Relaxed structures: Ba5Au2O8

In Ba5Au2O8, one Au atom in 4 was replaced by Co or Zn. All runs used one cell of 30 atoms, in which the atoms and the lattice relaxed.

Ba5Au2O8 (I4/mmm), relaxed in PBEsol (VASP):
{"group": "I4/mmm", "cell": {"a": 8.579, "c": 6.926}, "sites": [["Au", "4d", 0, 0.5, 0.25], ["Ba", "2a", 0, 0, 0], ["Ba", "8h", 0.223, 0.223, 0.5], ["O", "16n", 0, 0.2632, 0.2351]]}

Co substituting for Au in Ba5Au2O8 (I4/mmm), 1 in 4, spin-polarized, relaxed in r2SCAN (VASP):
{"group": "P-4m2", "cell": {"a": 8.601, "c": 7.011}, "sites": [["Au", "1a", 0, 0, 0], ["Au", "1b", 0.5, 0.5, 0], ["Au", "1d", 0, 0, 0.5], ["Ba", "2g", 0, 0.5, 0.2363], ["Ba", "8l", 0.2251, 0.28, 0.7466], ["Co", "1c", 0.5, 0.5, 0.5], ["O", "4j", 0, 0.2374, 0.0146], ["O", "4j", 0, 0.2381, 0.4841], ["O", "4k", 0.2629, 0.5, 0.0146], ["O", "4k", 0.2843, 0.5, 0.4792]]}

Co substituting for Au in Ba5Au2O8 (I4/mmm), 1 in 4, spin-polarized, relaxed in PBEsol (VASP):
{"group": "P-4m2", "cell": {"a": 8.524, "c": 6.926}, "sites": [["Au", "1a", 0, 0, 0], ["Au", "1b", 0.5, 0.5, 0], ["Au", "1d", 0, 0, 0.5], ["Ba", "2g", 0, 0.5, 0.2347], ["Ba", "8l", 0.2252, 0.2795, 0.746], ["Co", "1c", 0.5, 0.5, 0.5], ["O", "4j", 0, 0.2381, 0.0153], ["O", "4j", 0, 0.2387, 0.4841], ["O", "4k", 0.2621, 0.5, 0.0146], ["O", "4k", 0.2833, 0.5, 0.4757]]}

Zn substituting for Au in Ba5Au2O8 (I4/mmm), 1 in 4, spin-polarized, relaxed in r2SCAN (VASP):
{"group": "P-4m2", "cell": {"a": 8.647, "c": 6.996}, "sites": [["Au", "1a", 0, 0, 0], ["Au", "1b", 0.5, 0.5, 0], ["Au", "1d", 0, 0, 0.5], ["Ba", "2g", 0, 0.5, 0.244], ["Ba", "8l", 0.2232, 0.2782, 0.7475], ["O", "4j", 0, 0.2363, 0.0153], ["O", "4j", 0, 0.2364, 0.4847], ["O", "4k", 0.2644, 0.5, 0.0123], ["O", "4k", 0.2727, 0.5, 0.4761], ["Zn", "1c", 0.5, 0.5, 0.5]]}

Zn substituting for Au in Ba5Au2O8 (I4/mmm), 1 in 4, spin-polarized, relaxed in PBEsol (VASP):
{"group": "P-4m2", "cell": {"a": 8.564, "c": 6.915}, "sites": [["Au", "1a", 0, 0, 0], ["Au", "1b", 0.5, 0.5, 0], ["Au", "1d", 0, 0, 0.5], ["Ba", "2g", 0, 0.5, 0.246], ["Ba", "8l", 0.2235, 0.2779, 0.7475], ["O", "4j", 0, 0.237, 0.4849], ["O", "4j", 0, 0.2372, 0.0156], ["O", "4k", 0.2637, 0.5, 0.0123], ["O", "4k", 0.2702, 0.5, 0.4764], ["Zn", "1c", 0.5, 0.5, 0.5]]}
